Relaxed structures from a DFT study of these cases:
- the reaction La* + NH3(g) → La(NH3)* at a top La atom (originally bonded to 8 Cl) on LaCl3(10-10)
- the reaction La(NH3)* + 3 Cl* → La vacancy + LaCl3(NH3)(g) at a top La atom (originally bonded to 8 Cl) on LaCl3(10-10)
- the reaction La* + 3 Cl* → La vacancy + LaCl3(g) at a top La atom (originally bonded to 8 Cl) on LaCl3(10-10)
- the reaction La* + 3 Cl* + NH3(g) → La vacancy + LaCl3(NH3)(g) at a top La atom (originally bonded to 8 Cl) on LaCl3(10-10)
- the etch reaction LaCl3(s) + NH3(g) → LaCl3(NH3)(g) of bulk LaCl3 (P63/m)
- a top La atom (originally bonded to 8 Cl) carrying 1 NH3 on LaCl3(10-10)

They can include metastable forms and reference structures, such as a clean host or a free molecule. Learned potentials proposed many of the starting structures, and made any amorphous part.

A slab (72 Cl, 3 H, 24 La and 1 N atoms), relaxed in r2SCAN+rVV10 with the first 24 atoms held:
100
Lattice="14.9225 0 0 7.4612 13.1115 0 0 0 32.5" pbc="T T F"
Cl 4.605 1.092 6.001
Cl 12.065 1.092 6
Cl 4.604 5.463 6
Cl 12.065 5.463 6
Cl 12.065 9.834 6
Cl 19.526 9.833 6.001
Cl 1.692 1.092 7.381
Cl 9.152 1.092 7.381
Cl 9.153 5.463 7.381
Cl 16.614 5.463 7.381
Cl 9.153 9.833 7.381
Cl 16.614 9.833 7.381
La 3.735 3.277 7.649
La 11.196 3.277 7.649
La 11.196 7.648 7.649
La 18.657 7.647 7.649
La 11.196 12.018 7.649
La 18.657 12.018 7.649
Cl 6.613 3.278 7.957
Cl 14.074 3.277 7.956
Cl 6.613 7.648 7.957
Cl 14.074 7.648 7.956
Cl 14.074 12.018 7.957
Cl 21.535 12.018 7.956
Cl 4.499 1.092 9.485
Cl 11.958 1.092 9.481
Cl 4.498 5.459 9.485
Cl 11.958 5.463 9.485
Cl 11.959 9.837 9.485
Cl 19.42 9.833 9.485
La 7.431 1.092 9.776
La 14.887 1.092 9.769
La 7.43 5.457 9.77
La 14.887 5.462 9.766
La 7.426 9.834 9.766
La 14.891 9.839 9.769
Cl 1.932 3.275 9.971
Cl 9.4 3.276 9.97
Cl 9.395 7.648 9.969
Cl 16.856 7.648 9.969
Cl 9.393 12.021 9.971
Cl 16.861 12.02 9.97
Cl 6.297 3.27 11.392
Cl 13.736 3.27 11.384
Cl 6.285 7.639 11.375
Cl 13.746 7.656 11.375
Cl 13.758 12.026 11.392
Cl 21.197 12.026 11.385
Cl 1.152 1.092 12.481
Cl 8.646 1.092 12.485
Cl 8.638 5.457 12.471
Cl 16.088 5.456 12.46
Cl 8.627 9.839 12.46
Cl 16.099 9.839 12.471
Cl 5.534 1.092 13.902
Cl 12.977 1.092 13.944
Cl 5.522 5.445 13.878
Cl 12.975 5.48 13.853
Cl 20.437 9.816 13.853
Cl 12.983 9.85 13.878
La 7.51 3.27 14.105
La 14.932 3.286 14.082
La 7.483 7.645 14.069
La 14.944 7.651 14.069
La 7.471 12.01 14.081
La 14.971 12.025 14.105
Cl 17.878 7.629 14.347
Cl 10.417 7.667 14.347
Cl 2.946 3.262 14.37
Cl 10.421 3.279 14.414
Cl 10.406 12.034 14.37
Cl 17.883 12.017 14.414
Cl 0.815 1.093 15.926
Cl 8.316 1.092 15.942
Cl 8.289 5.486 15.895
Cl 15.769 5.472 15.883
Cl 8.307 9.824 15.882
Cl 15.75 9.81 15.895
La 3.713 1.092 16.205
La 3.72 5.454 16.19
La 11.168 5.495 16.18
La 11.181 9.842 16.19
La 18.63 9.8 16.18
La 11.222 1.092 16.328
Cl 5.756 3.277 16.487
Cl 13.232 3.379 16.471
Cl 5.757 7.641 16.462
Cl 13.218 7.654 16.462
Cl 20.693 11.918 16.472
Cl 13.217 12.018 16.487
Cl 10.307 7.681 17.85
Cl 2.832 3.27 17.857
Cl 10.284 3.396 17.893
Cl 17.768 7.615 17.85
Cl 17.745 11.9 17.893
Cl 10.293 12.026 17.857
H 13.573 1.109 18.408
N 12.571 1.092 18.575
H 12.365 0.261 19.121
H 12.34 1.908 19.134

A slab (72 Cl, 3 H, 24 La and 1 N atoms), relaxed in r2SCAN+rVV10 with the first 24 atoms held:
100
Lattice="14.9225 0 0 7.4612 13.1115 0 0 0 32.5" pbc="T T F"
Cl 4.605 1.092 6.001
Cl 12.065 1.092 6
Cl 4.604 5.463 6
Cl 12.065 5.463 6
Cl 12.065 9.834 6
Cl 19.526 9.833 6.001
Cl 1.692 1.092 7.381
Cl 9.152 1.092 7.381
Cl 9.153 5.463 7.381
Cl 16.614 5.463 7.381
Cl 9.153 9.833 7.381
Cl 16.614 9.833 7.381
La 3.735 3.277 7.649
La 11.196 3.277 7.649
La 11.196 7.648 7.649
La 18.657 7.647 7.649
La 11.196 12.018 7.649
La 18.657 12.018 7.649
Cl 6.613 3.278 7.957
Cl 14.074 3.277 7.956
Cl 6.613 7.648 7.957
Cl 14.074 7.648 7.956
Cl 14.074 12.018 7.957
Cl 21.535 12.018 7.956
Cl 4.499 1.092 9.485
Cl 11.958 1.092 9.481
Cl 4.498 5.459 9.485
Cl 11.958 5.463 9.485
Cl 11.959 9.837 9.485
Cl 19.42 9.832 9.485
La 7.431 1.092 9.775
La 14.887 1.092 9.769
La 7.43 5.458 9.77
La 14.887 5.462 9.766
La 7.425 9.834 9.766
La 14.891 9.838 9.77
Cl 1.932 3.275 9.971
Cl 9.4 3.276 9.97
Cl 9.395 7.648 9.969
Cl 16.856 7.648 9.969
Cl 9.393 12.021 9.971
Cl 16.861 12.02 9.97
Cl 6.297 3.271 11.392
Cl 13.736 3.27 11.385
Cl 6.285 7.64 11.376
Cl 13.746 7.656 11.376
Cl 13.758 12.025 11.391
Cl 21.198 12.026 11.385
Cl 1.152 1.092 12.481
Cl 8.647 1.093 12.485
Cl 8.637 5.457 12.471
Cl 16.088 5.456 12.461
Cl 8.627 9.841 12.461
Cl 16.099 9.839 12.471
Cl 5.535 1.092 13.899
Cl 12.976 1.092 13.945
Cl 5.522 5.446 13.878
Cl 12.975 5.48 13.853
Cl 20.437 9.816 13.852
Cl 12.983 9.851 13.878
La 7.51 3.271 14.105
La 14.932 3.286 14.082
La 7.483 7.645 14.069
La 14.944 7.651 14.069
La 7.47 12.01 14.083
La 14.971 12.025 14.104
Cl 17.878 7.629 14.347
Cl 10.418 7.668 14.347
Cl 2.945 3.262 14.37
Cl 10.422 3.279 14.413
Cl 10.406 12.034 14.371
Cl 17.883 12.018 14.413
Cl 0.818 1.092 15.926
Cl 8.316 1.092 15.94
Cl 8.289 5.486 15.894
Cl 15.769 5.471 15.883
Cl 8.308 9.824 15.883
Cl 15.751 9.81 15.893
La 3.716 1.092 16.203
La 3.72 5.454 16.19
La 11.168 5.496 16.179
La 11.181 9.842 16.19
La 18.63 9.801 16.179
La 11.221 1.093 16.329
Cl 5.757 3.278 16.487
Cl 13.231 3.377 16.473
Cl 5.758 7.642 16.463
Cl 13.219 7.654 16.463
Cl 20.693 11.92 16.474
Cl 13.219 12.018 16.487
Cl 17.768 7.616 17.85
Cl 10.307 7.681 17.85
Cl 2.834 3.271 17.856
Cl 10.28 3.397 17.891
Cl 17.742 11.9 17.891
Cl 10.295 12.026 17.856
H 13.56 1.068 18.424
N 12.557 1.093 18.583
H 12.316 0.281 19.143
H 12.352 1.927 19.123

A molecule (3 Cl, 3 H, 1 La and 1 N atoms), relaxed in r2SCAN+rVV10:
8
pbc="F F F"
La 1.022 -0.358 -1.026
Cl -0.107 1.419 -2.575
Cl 0.058 -2.785 -0.933
Cl 2.833 0.387 0.707
N -0.761 0.269 0.767
H -0.328 0.612 1.618
H -1.329 -0.535 1.015
H -1.387 0.992 0.428
